Relaxed structures: amorphous SiO2/HfO2 with an oxide layer of 75% Nb and 25% Ti

Each slab has the added oxide between SiO2 below and HfO2 above. Learned potentials melted, quenched and relaxed it. DFT then relaxed only its middle, for up to 12 steps.

A slab (Hf24Nb6O115Si24Ti2), relaxed in r2SCAN:
171
Lattice="10.5 0 0 0 10.5 0 0 0 29" pbc="T T F"
O 5.556 5.339 5.054
O 2.915 6.08 5.08
O 3.831 10.454 5.093
O 4.749 7.971 5.174
O 6.627 9.704 5.197
O 1.243 9.675 5.328
O 7.293 3.114 5.606
Si 4.431 6.442 5.559
O 9.223 9.119 5.596
Si 5.069 9.499 5.633
O 1.045 4.351 5.714
O 0.517 7.113 5.713
Si 2.395 0.167 5.891
O 1.891 1.73 5.946
O 9.864 2.401 6.017
Si 1.555 5.878 5.97
Si 6.113 4.17 6.052
Si 0.204 8.68 6.104
Si 7.862 9.688 6.274
Si 0.844 2.901 6.451
O 4.822 3.277 6.524
Si 8.362 2.306 6.583
O 8.015 0.734 6.762
O 4.457 6.346 7.173
O 5.171 9.845 7.232
O 6.718 4.893 7.391
O 2.683 10.059 7.378
O 7.599 8.615 7.489
O 1.917 5.953 7.551
O 0.293 8.938 7.711
Si 4.509 2.993 8.104
O 8.348 3.036 8.054
O 0.941 3.118 8.064
Si 3.371 5.82 8.236
Si 4.021 10.445 8.213
O 3.85 1.557 8.303
Si 7.117 3.914 8.634
O 3.652 4.265 8.653
O 5.874 2.977 9.01
O 9.522 6.769 9.04
Si 10.263 8.243 9.1
Si 7.559 8.841 9.089
O 3.521 6.645 9.613
O 7.042 7.394 9.595
O 9.056 9.22 9.608
Si 0.801 3.267 9.717
O 7.792 4.893 9.703
O 3.995 9.851 9.701
O 6.529 9.9 9.721
O 1.105 4.869 9.987
Si 8.236 6.383 10.016
O 0.952 7.989 10.182
O 9.867 2.859 10.384
O 1.927 2.461 10.573
Si 5.261 9.604 10.672
Si 4.426 6.552 11.006
Nb 1.476 6.36 11.066
O 5.44 5.391 11.231
O 5.038 8.066 11.282
O 8.591 6.746 11.54
O 4.294 2.913 11.61
O 8.268 1.03 11.737
Si 8.903 2.514 11.677
O 7.584 3.509 11.709
Si 2.717 2.711 11.999
O 3.141 6.635 12.024
O 5.34 10.355 12.07
Nb 5.841 3.62 12.463
O 0.47 6.065 12.461
O 2.213 4.126 12.643
O 7.268 8.736 12.853
O 9.765 2.777 13.039
Si 8.267 7.461 12.98
O 2.584 1.54 13.084
Hf 7.174 0.334 13.274
O 6.162 2.102 13.432
Hf 4.789 8.739 13.429
O 3.079 9.525 13.561
O 9.631 7.967 13.7
O 5.496 4.756 13.931
O 7.597 6.293 13.875
Nb 1.498 5.175 14.166
O 8.548 0.892 14.534
Si 9.655 2.067 14.529
Nb 2.186 0.401 14.638
O 2.1 6.817 14.582
O 5.739 9.917 14.718
O 0.604 1.411 14.819
Si 6.298 5.921 14.763
O 5.332 7.253 14.78
O 10.36 5.675 15.096
O 1.054 9.402 15.175
Nb 0.212 7.754 15.27
O 9.394 3.188 15.644
O 1.804 4.075 15.605
O 3.456 8.716 16.134
O 3.034 0.946 16.184
O 6.725 5.317 16.185
Hf 5.483 8.87 16.472
O 9.557 8.175 16.561
Hf 0.131 4.323 16.779
O 7.125 7.972 16.914
O 1.2 7.014 17.193
O 7.501 0.149 17.296
O 4.598 7.236 17.738
Nb 2.749 7.937 17.667
Ti 8.337 9.079 17.736
Ti 7.596 5.176 17.79
O 9.41 5.615 17.858
O 4.966 10.082 18.036
O 4.552 2.664 18.067
O 10.064 2.787 18.064
Hf 3.512 1.041 18.189
O 9.846 10.355 18.17
Hf 8.538 1.498 18.442
O 7.37 3.39 18.388
O 1.381 4.508 18.483
O 2.254 9.555 18.558
O 6.673 5.98 19.027
O 1.882 1.444 19.341
Hf 0.593 6.315 19.417
O 2.631 6.784 19.355
O 7.66 8.946 19.429
Hf 5.715 2.928 19.616
Hf 4.822 6.512 19.615
Hf 0.618 10.133 19.648
Hf 0.681 3.058 19.705
O 7.111 1.302 19.823
Hf 6.05 10.01 19.799
O 10.456 8.205 19.926
O 4.601 1.175 20.159
O 9.885 1.344 20.194
O 4.614 4.592 20.21
O 10.115 4.766 20.286
O 4.805 8.392 20.262
O 0.649 3.005 21.844
O 5.899 3.005 21.842
O 0.65 6.506 21.846
O 5.9 6.507 21.844
O 0.653 10 21.849
O 5.901 10.003 21.845
O 3.373 3.013 22.038
O 8.622 3.004 22.036
O 3.371 6.516 22.04
O 8.623 6.508 22.04
O 3.373 10.011 22.04
O 8.624 10.005 22.039
Hf 4.488 1.261 22.326
Hf 9.738 1.256 22.327
Hf 4.487 4.764 22.326
Hf 9.738 4.757 22.327
Hf 4.49 8.262 22.328
Hf 9.742 8.257 22.331
Hf 1.902 3.012 23.428
Hf 7.15 3.005 23.427
Hf 1.902 6.512 23.432
Hf 7.153 6.506 23.429
Hf 1.905 10.009 23.433
Hf 7.153 10.005 23.429
O 0.607 1.262 23.802
O 5.855 1.26 23.801
O 0.606 4.762 23.802
O 5.856 4.76 23.8
O 8.297 4.754 23.85
O 0.611 8.256 23.807
O 5.861 8.257 23.802
O 3.048 1.263 23.851
O 8.297 1.255 23.851
O 3.048 4.763 23.852
O 3.054 8.264 23.859
O 8.302 8.257 23.857

A slab (Hf24Nb6O115Si24Ti2), relaxed in r2SCAN:
171
Lattice="10.5 0 0 0 10.5 0 0 0 29" pbc="T T F"
O 7.792 6.409 5.023
O 9.318 0.576 5.137
O 5.131 6.697 5.131
O 4.4 3.028 5.213
O 6.5 4.325 5.176
O 0.735 9.336 5.161
O 9.634 3.344 5.307
O 1.735 3.892 5.398
O 2.828 7.731 5.42
O 7.236 1.981 5.462
O 10.344 5.91 5.514
Si 6.416 5.857 5.598
Si 8.843 1.992 5.797
Si 5.953 2.95 5.778
O 9.013 8.357 5.776
Si 0.259 4.372 5.917
Si 9.833 9.723 5.873
Si 9.035 6.769 5.978
Si 2.049 9.017 6.018
Si 3.193 3.701 6.126
O 2.794 10.474 6.125
Si 3.943 6.858 6.234
O 3.531 5.275 6.607
O 5.915 9.892 6.57
O 3.059 2.506 7.248
O 6.294 5.914 7.227
O 9.304 1.963 7.366
O 5.747 2.725 7.367
Si 2.815 0.906 7.478
O 0.318 4.396 7.545
O 4.352 7.884 7.47
O 1.593 8.544 7.501
O 9.842 10.011 7.473
O 8.743 6.346 7.551
Si 5.056 9.431 7.77
Si 10.226 0.905 8.2
O 1.346 0.961 8.169
Si 7.461 5.685 8.329
O 3.918 0.04 8.363
O 7.516 4.09 8.646
Si 6.669 2.622 8.688
O 7.55 1.214 8.849
O 0.456 6.765 8.89
Si 0.508 5.154 8.957
Si 1.504 7.982 8.977
O 5.9 9.573 9.254
O 7.061 6.642 9.568
O 1.942 4.86 9.714
Si 6.448 0.479 9.839
O 9.998 0.849 9.82
O 2.779 7.316 9.81
O 5.7 2.014 9.938
O 9.762 4.765 9.981
O 1.054 9.16 9.953
Si 0.355 10.35 10.741
O 4.939 5.784 11.018
Nb 3.021 5.863 10.983
Si 6.442 6.441 11.03
Si 9.167 5.285 11.375
O 6.954 10.488 11.352
O 1.449 0.618 11.653
O 7.556 5.412 11.662
O 9.827 6.762 11.683
O 9.834 9.558 11.746
O 6.447 7.851 11.864
O 2.254 4.5 12.22
Si 6.751 9.334 12.447
O 2.8 7.104 12.489
O 9.623 4.291 12.589
Nb 9.713 8.148 12.958
Si 1.863 0.614 13.211
O 2.4 2.123 13.565
Si 2.232 3.744 13.63
O 8.036 9.12 13.551
O 2.826 9.857 13.621
O 5.817 9.894 13.665
O 0.734 8.235 13.851
Ti 2.746 8.009 14.021
O 0.465 0.381 14.066
O 9.071 6.591 14.269
Nb 9.365 4.835 14.377
O 0.834 4.094 14.545
O 3.462 4.406 14.479
O 7.71 4.067 14.766
O 4.349 7.185 14.833
Nb 6.966 10.202 15.195
O 6.678 1.529 15.398
O 2.046 6.746 15.405
Nb 3.562 5.788 15.79
Nb 0.215 0.272 15.935
O 0.587 2.098 15.961
Ti 6.731 3.258 16.064
O 8.879 10.071 16.084
O 1.716 9.83 16.35
Si 0.692 3.652 16.352
O 5.385 4.399 16.386
O 9.741 4.463 16.354
O 5.879 9.531 16.407
O 2.095 4.393 16.669
O 7.281 3.215 17.876
O 3.819 5.911 17.899
O 0.113 0.624 18.021
O 0.445 3.317 18.139
O 3.852 0.577 18.183
O 7.3 0.558 18.238
O 7.375 5.718 18.24
O 3.796 8.603 18.207
O 7.359 8.538 18.318
O 0.259 8.641 18.317
O 0.385 5.808 18.369
Hf 2.126 9.826 18.405
O 3.852 3.422 18.529
Hf 5.555 4.656 18.505
Hf 9.148 4.754 18.524
Hf 5.562 9.881 18.502
Hf 8.982 9.833 18.587
Hf 2.139 4.648 18.707
Hf 0.283 1.944 19.708
Hf 7.307 1.958 19.722
Hf 3.835 7.317 19.733
O 1.981 0.824 19.836
Hf 3.79 1.884 19.763
Hf 7.326 7.189 19.759
Hf 0.349 7.278 19.773
O 5.497 6.126 19.9
O 9.072 0.826 20.029
O 5.569 0.863 20.009
O 2.202 6.145 20.046
O 9.086 6.127 20.023
O 9.055 3.383 20.05
O 5.805 3.423 20.153
O 5.548 8.649 20.185
O 9.06 8.621 20.242
O 2.095 8.656 20.172
O 1.961 3.323 20.25
O 0.329 2.234 21.875
O 3.826 2.235 21.875
O 7.327 2.236 21.876
O 0.329 7.485 21.867
O 3.829 7.486 21.866
O 7.33 7.486 21.868
O 0.329 4.761 22.065
O 3.826 4.761 22.062
O 7.328 4.762 22.064
O 0.329 10.013 22.064
O 3.834 10.014 22.063
O 7.332 10.015 22.061
Hf 2.081 8.898 22.347
Hf 5.582 8.898 22.348
Hf 2.077 3.644 22.357
Hf 5.576 3.646 22.354
Hf 9.077 3.646 22.356
Hf 9.079 8.897 22.35
Hf 3.828 6.234 23.45
Hf 0.329 0.981 23.458
Hf 3.831 0.981 23.457
Hf 7.331 0.982 23.458
Hf 0.33 6.233 23.452
Hf 7.329 6.234 23.452
O 2.077 2.274 23.833
O 5.574 2.278 23.83
O 9.081 2.276 23.83
O 2.078 7.526 23.82
O 5.579 7.529 23.822
O 9.082 7.527 23.824
O 2.079 5.084 23.881
O 5.577 5.088 23.876
O 9.078 5.086 23.879
O 2.082 10.332 23.877
O 5.584 10.335 23.879
O 9.077 10.333 23.882

A slab (Hf24Nb6O115Si24Ti2), relaxed in r2SCAN:
171
Lattice="10.5 0 0 0 10.5 0 0 0 30" pbc="T T F"
O 3.676 7.601 5.456
O 3.082 10.198 5.589
O 2.661 4.949 5.746
O 5.307 5.463 5.671
O 2.122 2.226 5.752
O 0.123 4.007 5.947
O 5.762 9.239 5.962
Si 3.829 6.07 6.053
Si 4.127 9.036 6.135
O 0.396 0.261 6.18
O 7.866 4.524 6.205
O 7.292 7.121 6.196
Si 1.979 0.696 6.328
O 8.884 2.026 6.305
Si 1.704 3.715 6.309
O 8.358 9.813 6.259
Si 9.169 3.607 6.63
Si 6.698 5.622 6.552
Si 7.172 8.71 6.628
Si 9.377 0.523 6.758
O 3.804 6.419 7.636
O 4.008 9.13 7.751
O 2.336 0.606 7.923
O 1.901 3.538 7.912
O 6.119 5.39 8.104
O 9.402 3.874 8.215
O 7.287 8.563 8.262
O 9.405 0.626 8.385
O 8.967 6.445 8.499
Si 3.455 10.267 8.747
Si 4.685 5.792 8.827
Si 9.754 5.168 9.12
O 9.838 8.677 9.094
O 0.86 5.498 9.172
Si 8.414 7.812 9.173
O 4.608 0.813 9.27
Si 2.057 4.348 9.304
O 3.64 4.749 9.472
O 7.161 0.783 9.58
Si 8.738 1.01 9.826
O 4.931 7.029 9.841
O 3.186 9.255 10.054
Si 5.791 0.471 10.348
O 8.954 2.417 10.587
O 1.83 3.448 10.64
O 9.199 4.946 10.619
Si 4.436 8.35 10.65
Si 9.69 8.939 10.681
O 5.669 9.397 10.739
O 8.315 7.971 10.791
O 9.316 10.473 10.951
O 6.785 3.792 11.099
Si 8.411 3.742 11.363
O 0.443 8.442 11.505
O 5.768 1.326 11.729
O 4.159 3.691 11.909
Si 2.594 3.272 12.073
O 4.139 7.734 12.138
Si 5.683 4.057 12.258
O 2.487 1.724 12.538
O 5.877 5.667 12.512
O 8.597 3.905 12.972
Si 0.796 8.547 13.068
O 10.151 1.36 13.155
O 1.963 4.307 13.165
Si 4.954 6.812 13.181
O 2.019 9.579 13.194
O 7.334 10.369 13.434
O 4.319 0.163 13.54
O 1.064 6.998 13.477
Si 2.719 0.491 13.576
Nb 5.972 1.094 13.644
O 6.06 3.165 13.615
O 10.003 9.082 13.884
Nb 9.209 0.315 14.097
O 3.966 5.879 14.096
O 5.738 7.731 14.275
Nb 2.127 5.775 14.414
O 7.869 1.78 14.859
Hf 7.891 3.831 14.852
O 2.19 0.885 15.043
O 6.645 5.274 15.505
O 5.345 1.176 15.576
O 2.478 7.322 15.631
O 9.528 4.332 15.902
O 1.633 4.784 15.909
O 9.876 0.694 15.954
Nb 6.071 6.945 15.996
Hf 1.358 0.741 16.811
Ti 8.255 1.304 16.779
O 7.464 7.751 16.832
Si 2.321 8.376 16.786
O 0.877 9.122 16.767
O 7.348 3.059 16.923
O 3.535 9.511 16.96
O 7.289 10.387 16.998
Ti 4.765 0.642 17.122
Nb 0.351 4.326 17.254
O 4.768 7.083 17.281
O 3.285 1.72 17.464
O 0.629 2.513 17.483
O 2.285 7.757 18.348
O 0.399 5.854 18.423
O 5.612 1.843 18.48
O 8.688 1.826 18.513
O 2.371 4.327 18.51
O 8.98 4.364 18.617
Hf 7.529 8.865 18.56
O 5.534 9.87 18.582
O 5.663 4.413 18.7
O 9.308 9.929 18.687
O 1.635 10.418 18.699
Hf 3.957 3.212 18.853
Nb 7.409 3.33 18.861
Hf 4.224 8.33 18.991
Hf 0.339 8.582 19.05
O 8.945 7.528 19.213
O 6.138 7.508 19.493
Hf 2.017 5.703 20.039
Hf 9.44 5.766 20.11
Hf 5.594 0.64 20.229
Hf 9.125 0.779 20.235
O 3.729 1.784 20.267
Hf 5.546 5.753 20.262
O 3.777 6.844 20.253
Hf 1.883 0.871 20.377
O 0.263 1.891 20.418
O 7.258 2.072 20.431
O 0.628 7.156 20.48
O 7.349 9.91 20.527
O 3.916 4.401 20.646
O 7.442 4.824 20.553
O 3.984 9.681 20.612
O 0.454 4.56 20.741
O 0.352 9.796 20.73
O 2.141 0.405 22.327
O 5.641 0.408 22.322
O 9.132 0.407 22.324
O 2.143 5.657 22.331
O 5.645 5.659 22.333
O 9.134 5.658 22.335
O 2.145 3.128 22.52
O 5.642 3.131 22.526
O 9.14 3.131 22.523
O 2.144 8.378 22.523
O 5.647 8.377 22.526
O 9.143 8.377 22.523
Hf 0.394 4.244 22.812
Hf 3.894 4.244 22.814
Hf 7.391 4.247 22.817
Hf 0.393 9.492 22.808
Hf 3.896 9.492 22.807
Hf 7.393 9.493 22.807
Hf 2.143 1.655 23.91
Hf 5.642 1.653 23.91
Hf 9.139 1.657 23.909
Hf 2.144 6.907 23.915
Hf 5.645 6.906 23.92
Hf 9.143 6.908 23.919
O 0.386 0.36 24.28
O 3.895 0.357 24.28
O 7.388 0.36 24.281
O 0.394 2.801 24.332
O 3.891 2.8 24.339
O 7.391 2.802 24.339
O 0.394 5.61 24.287
O 3.894 5.61 24.289
O 7.391 5.611 24.297
O 0.394 8.053 24.337
O 3.894 8.052 24.337
O 7.396 8.055 24.342

A slab (Hf24Nb6O115Si24Ti2), relaxed in r2SCAN:
171
Lattice="10.5 0 0 0 10.5 0 0 0 30" pbc="T T F"
O 2.317 4.683 5.397
O 4.77 3.497 5.59
O 10.159 4.002 5.559
O 4.715 6.122 5.667
O 7.372 3.883 5.949
Si 3.841 4.795 5.989
O 1.594 2.268 6.17
Si 1.159 3.825 6.185
O 6.919 7.622 6.201
O 6.469 1.469 6.422
O 2.811 0.039 6.543
Si 6.066 3.047 6.473
Si 8.874 3.632 6.511
O 8.157 9.908 6.544
Si 5.41 7.195 6.677
O 4.389 8.449 6.745
O 8.982 2.022 6.804
O 9.612 7.793 6.957
Si 7.846 0.887 7.1
Si 8.081 8.376 7.085
Si 2.26 1.358 7.319
Si 3.17 9.232 7.436
O 3.602 4.779 7.588
O 1.856 8.238 7.603
O 1.033 4.197 7.772
O 8.996 4.578 7.833
O 5.712 3.369 8.045
O 3.384 2.216 8.132
Si 0.318 7.854 8.078
O 5.585 6.609 8.192
O 1.217 0.791 8.422
Si 4.162 3.597 8.531
O 7.567 8.204 8.644
O 7.768 0.681 8.685
Si 10.361 4.846 8.686
O 3.718 9.927 8.812
O 0.245 6.421 8.852
O 10.392 9.069 9.055
Si 6.765 6.899 9.291
O 7.347 5.418 9.668
Si 0.624 10.391 9.664
O 5.531 0.968 9.841
Si 7.097 1.242 10.025
O 3.881 3.964 10.041
O 10.329 4.398 10.248
Si 4.356 10.449 10.172
O 7.368 2.806 10.334
O 10.264 0.961 10.569
O 6.358 7.398 10.76
O 1.58 9.706 10.82
Si 7.176 4.333 10.887
O 4.539 9.075 10.976
O 7.618 0.233 11.164
O 3.469 0.819 11.212
O 3.969 6.374 11.197
Si 4.175 4.769 11.408
Si 4.958 7.629 11.507
O 5.761 4.487 11.684
Si 9.963 4.481 11.859
O 8.353 4.606 11.952
Si 2.403 10.423 12.036
Si 10.413 1.408 12.129
O 10.423 2.993 12.374
O 3.14 4.187 12.512
O 1.409 1.048 12.694
Si 7.783 0.278 12.757
O 0.131 5.492 12.915
O 9.349 0.621 13.061
O 5.117 7.758 13.09
O 6.9 1.582 13.229
O 2.985 9.492 13.194
O 7.288 9.423 13.444
O 3.847 1.815 13.866
Nb 2.47 3.015 13.91
O 1.872 7.349 14.104
Nb 5.954 8.545 14.578
Si 2.605 8.695 14.593
Nb 5.67 1.67 14.652
Nb 0.37 6.298 14.778
O 0.971 2.24 15.03
O 6.569 6.971 15.129
O 5.332 10.427 15.111
O 9.26 6.962 15.227
O 1.559 9.718 15.299
O 2.988 3.853 15.37
O 5.536 3.277 15.541
O 3.937 8.407 15.545
O 0.618 4.791 15.739
Ti 0.735 0.65 16.005
O 7.13 1.534 16.093
O 7.391 9.074 16.169
O 7.794 4.877 16.594
O 1.069 7.296 16.554
O 9.544 0.326 16.705
Hf 7.82 6.929 16.822
Hf 1.531 3.336 16.95
Ti 6.806 3.487 16.986
Nb 7.724 0.083 17.175
O 1.767 1.304 17.248
O 5.865 7.247 17.612
O 9.315 8.099 17.743
Hf 4.321 8.534 17.756
O 5.715 10.103 17.944
O 10.434 3.269 18.025
Nb 0.618 8.056 18.133
O 2.367 9.147 18.104
O 5.56 4.203 18.16
O 7.589 2.482 18.374
O 2.439 3.415 18.762
O 3.766 6.762 18.78
O 7.712 6.317 18.852
O 7.947 10.255 19.085
Hf 5.642 5.799 19.197
O 0.8 6.51 19.201
O 0.459 9.982 19.401
O 4.232 9.117 19.762
Hf 0.449 3.13 19.899
Hf 2.473 10.128 20.03
Hf 5.91 10.203 19.999
O 4.187 1.16 20.09
Hf 7.876 2.997 20.252
Hf 2.553 6.388 20.305
O 9.517 1.75 20.436
Hf 3.48 3.006 20.414
O 9.474 4.442 20.371
O 4.204 4.931 20.489
Hf 8.782 6.347 20.461
Hf 9.322 10.083 20.504
O 1.728 1.606 20.734
O 9.536 8.142 20.686
O 6.92 4.867 20.759
O 1.938 8.305 20.839
O 6.665 8.53 20.828
O 6.758 1.412 20.863
O 1.633 4.614 20.856
O 2.866 3.098 22.433
O 8.117 3.095 22.437
O 2.862 6.606 22.431
O 8.114 6.595 22.435
O 2.869 10.097 22.429
O 8.12 10.09 22.437
O 0.341 3.099 22.625
O 5.594 3.097 22.631
O 0.338 6.599 22.625
O 5.589 6.597 22.628
O 0.343 10.098 22.624
O 5.594 10.096 22.63
Hf 1.459 1.348 22.914
Hf 6.709 1.346 22.923
Hf 6.706 4.849 22.921
Hf 1.455 4.85 22.916
Hf 1.458 8.348 22.913
Hf 6.707 8.347 22.921
Hf 4.122 3.096 24.017
Hf 9.374 3.095 24.018
Hf 4.119 6.598 24.016
Hf 9.372 6.597 24.017
Hf 4.122 10.095 24.015
Hf 9.377 10.094 24.017
O 0.023 1.345 24.438
O 2.83 1.349 24.386
O 5.27 1.346 24.443
O 8.083 1.348 24.392
O 0.02 4.847 24.44
O 5.267 4.847 24.443
O 8.08 4.849 24.391
O 2.826 4.852 24.387
O 0.022 8.347 24.44
O 5.27 8.345 24.443
O 8.08 8.346 24.393
O 2.829 8.353 24.387

A slab (Hf24Nb6O115Si24Ti2), relaxed in r2SCAN:
171
Lattice="10.5 0 0 0 10.5 0 0 0 30" pbc="T T F"
O 1.498 8.148 5.375
O 4.139 8.991 5.504
O 9.318 9.075 5.476
O 6.758 9.815 5.744
O 3.448 6.298 5.794
Si 2.994 7.885 5.977
Si 0.307 8.926 6.166
O 0.81 10.486 6.269
Si 5.265 9.789 6.43
Si 8.231 9.89 6.402
O 5.073 0.924 6.605
O 8.931 0.849 6.794
O 4.364 3.748 6.835
O 0.397 2.699 7.047
Si 3.603 5.219 7.055
Si 0.012 1.104 7.157
Si 4.455 2.186 7.442
O 2.082 4.79 7.486
O 2.952 1.601 7.64
O 2.825 8.132 7.585
O 10.45 8.149 7.584
O 5.263 8.869 7.808
O 8.076 9.159 7.835
Si 1.056 3.74 8.155
O 4.382 6.175 8.163
O 8.307 6.559 8.255
Si 4.171 7.804 8.444
Si 9.045 8.014 8.413
O 0.596 0.721 8.655
O 5.297 2.321 8.841
Si 2.056 1.378 8.973
O 6.665 4.502 8.956
O 10.365 4.466 8.962
O 1.821 2.948 9.344
Si 7.571 5.748 9.432
Si 5.697 3.582 9.841
O 6.484 6.768 10.032
O 9.316 8.26 9.995
O 4.073 7.633 10.054
O 2.473 0.788 10.436
Si 9.862 4.239 10.488
O 4.744 4.791 10.489
O 8.599 5.245 10.581
O 9.387 2.695 10.656
Si 5.037 6.427 10.689
O 6.379 2.7 10.99
O 8.82 0.043 11.166
Si 8.963 8.931 11.439
O 0.487 4.628 11.576
Si 9.281 1.488 11.739
Si 1.951 0.994 11.991
O 7.63 8.214 12.028
O 0.382 1.346 12.219
O 5.24 6.866 12.228
Si 6.427 2.078 12.479
O 3.019 4.504 12.517
O 10.162 8.785 12.527
O 5.672 0.632 12.701
O 8.041 1.908 12.756
O 3.045 2.006 12.789
Si 1.485 4.968 12.808
O 2.435 10.14 12.766
Si 6.705 7.173 12.892
O 7.368 5.678 13.11
O 1.532 6.565 13.068
O 5.415 3.122 13.274
Si 3.805 3.393 13.409
Nb 4.093 0.073 13.675
Ti 0.349 7.689 13.832
O 0.992 4.15 14.123
O 9.515 6.559 14.073
O 6.505 7.781 14.338
Si 8.367 5.473 14.374
O 8.819 3.959 14.7
O 3.633 3.882 14.936
O 4.248 9.198 14.856
O 3.884 1.126 15.118
O 0.764 8.009 15.614
O 7.345 1.813 15.718
O 0.48 1.826 15.812
O 7.591 5.723 15.819
Nb 0.381 3.714 15.879
O 4.995 6.13 16.063
O 7.431 9.32 16.153
Hf 6.505 7.472 16.277
Hf 7.492 3.643 16.413
O 0.047 5.585 16.387
Nb 3.835 4.867 16.574
O 2.537 6.289 16.556
Si 1.013 6.821 16.736
Nb 4.056 10.209 16.651
O 2.197 10.361 16.858
Nb 7.412 0.414 17
O 1.94 3.719 17.02
O 5.533 3.754 17.066
O 5.398 0.807 17.205
O 9.313 3.473 17.167
O 5.052 8.617 17.168
O 9.263 0.422 17.32
Ti 0.53 0.704 17.308
O 0.85 7.296 18.296
O 7.38 2.185 18.547
O 6.881 7.154 18.452
O 0.474 2.023 18.674
O 3.77 4.776 18.691
O 7.054 10.013 18.814
O 3.811 2.267 18.94
O 7.43 4.648 18.851
O 0.635 9.973 18.857
O 3.789 9.978 18.873
Hf 5.582 3.298 19.11
O 0.336 4.585 19.144
O 3.829 7.471 19.12
Hf 2.09 3.375 19.189
Hf 9.127 3.418 19.21
Hf 5.556 8.596 19.238
Hf 2.132 8.63 19.275
Nb 7.376 6.12 20.176
O 8.951 7.099 20.256
Hf 0.295 0.659 20.443
Hf 7.437 0.676 20.41
Hf 3.842 0.834 20.429
Hf 3.83 5.98 20.43
Hf 0.232 6.105 20.403
O 5.693 1.849 20.55
O 9.119 1.933 20.524
O 2.024 1.9 20.644
O 5.521 4.622 20.715
O 5.79 7.117 20.705
O 1.915 7.179 20.686
O 2.235 4.634 20.835
O 8.974 4.695 20.866
O 2.124 9.87 20.907
O 5.54 9.852 20.888
O 9.094 9.98 20.912
O 3.823 0.545 22.517
O 7.343 0.547 22.522
O 0.338 0.552 22.523
O 0.339 5.801 22.518
O 3.839 5.798 22.521
O 7.321 5.8 22.523
O 0.333 3.279 22.72
O 3.832 3.268 22.704
O 7.327 3.274 22.71
O 0.338 8.524 22.71
O 3.836 8.521 22.712
O 7.339 8.524 22.72
Hf 2.086 4.392 23.001
Hf 5.578 4.394 23.005
Hf 9.08 4.389 23.003
Hf 2.087 9.642 23.003
Hf 5.586 9.636 23.002
Hf 9.089 9.643 23.009
Hf 0.334 1.806 24.107
Hf 3.83 1.805 24.099
Hf 7.33 1.808 24.101
Hf 0.338 7.058 24.101
Hf 3.835 7.054 24.105
Hf 7.334 7.053 24.107
O 2.082 0.514 24.478
O 5.58 0.514 24.465
O 9.088 0.515 24.48
O 2.087 2.956 24.529
O 5.577 2.954 24.529
O 9.076 2.955 24.529
O 2.087 5.764 24.473
O 5.58 5.762 24.483
O 9.083 5.764 24.469
O 2.085 8.206 24.531
O 5.584 8.204 24.532
O 9.09 8.204 24.532
